Relaxed point defects in GdCrO3 (Pnma)

Each is one defect in a periodic cell, named by the atoms that it adds and removes. Nearby atoms may have rearranged, and its site needn't be the most stable one. Unless it was free, the lattice is the bulk crystal's, which may come from another functional.

One O vacancy (Cr16Gd16O47), relaxed in r2SCAN:
79
Lattice="0 0 -10.6079 5.5297 7.6001 5.3039 0 -15.2002 0" pbc="T T T"
Cr 0 -3.803 -10.601
O 0.149 -9.5 -10.088
O 0.147 -1.899 -10.09
Gd 0.305 -13.293 -8.055
Cr 2.761 -7.605 -7.951
Gd 0.345 -5.697 -8.036
Cr 2.76 3.732 -7.95
Cr 2.756 0.07 -7.942
O 2.607 -5.698 -7.443
O 1.111 -11.09 -6.905
O 1.116 -7.995 -6.893
O 1.12 -3.403 -6.896
O 1.109 -0.309 -6.899
O 3.881 -7.999 -6.355
O 3.885 -3.399 -6.354
O 3.861 -0.309 -6.339
O 3.862 4.101 -6.339
Gd 2.431 -9.523 -5.388
Gd 2.429 -1.876 -5.386
Cr 0.001 -11.409 -5.298
Cr 5.519 -7.596 -5.302
Cr 0.006 -3.799 -5.302
Cr 5.527 -3.801 -5.305
Cr 5.523 0.004 -5.295
Gd 3.082 -5.698 -5.224
Gd 3.121 1.898 -5.19
O 0.163 -9.504 -4.799
O 0.161 -1.895 -4.798
O 1.65 -11.783 -4.245
O 1.639 -7.224 -4.244
O 1.644 -4.174 -4.243
O 1.644 0.381 -4.244
O 4.396 -7.217 -3.705
O 4.399 -4.182 -3.709
O 4.402 0.392 -3.699
O 4.407 3.409 -3.702
O 2.927 -9.501 -3.163
O 2.927 -1.898 -3.161
Gd 0.332 -13.297 -2.725
Gd 0.338 -5.696 -2.727
Cr 2.765 -11.397 -2.643
Cr 2.752 -7.602 -2.647
Cr 2.76 -3.797 -2.647
Gd 5.194 -1.914 -2.558
Cr 2.755 -0.001 -2.641
Gd 5.195 5.721 -2.56
O 2.608 -5.699 -2.137
O 2.601 1.901 -2.141
O 1.113 -11.018 -1.596
O 1.107 -7.978 -1.59
O 1.11 -3.423 -1.594
O 1.11 -0.381 -1.591
O 3.876 -7.977 -1.05
O 3.879 -3.422 -1.048
O 3.878 -0.379 -1.047
O 3.882 4.181 -1.047
O 5.376 -5.699 -0.51
O 5.388 1.9 -0.516
Gd 2.425 -9.497 -0.062
Gd 2.424 -1.899 -0.062
Cr 5.521 -7.589 0.006
Cr 5.528 0.001 0.003
Gd 3.1 -5.698 0.089
Gd 3.11 1.902 0.082
O 1.632 -11.808 1.064
O 1.642 -7.222 1.059
O 1.646 -4.177 1.06
O 1.626 0.417 1.07
O 4.408 -7.216 1.604
O 4.412 -4.181 1.601
O 4.411 0.393 1.602
O 4.413 3.408 1.595
O 2.927 -9.484 2.145
O 2.925 -1.913 2.142
Cr 2.769 -3.792 2.656
Gd 5.178 -1.887 2.726
Gd 5.178 5.693 2.727
O 5.346 -5.699 4.792
O 5.375 1.899 4.805
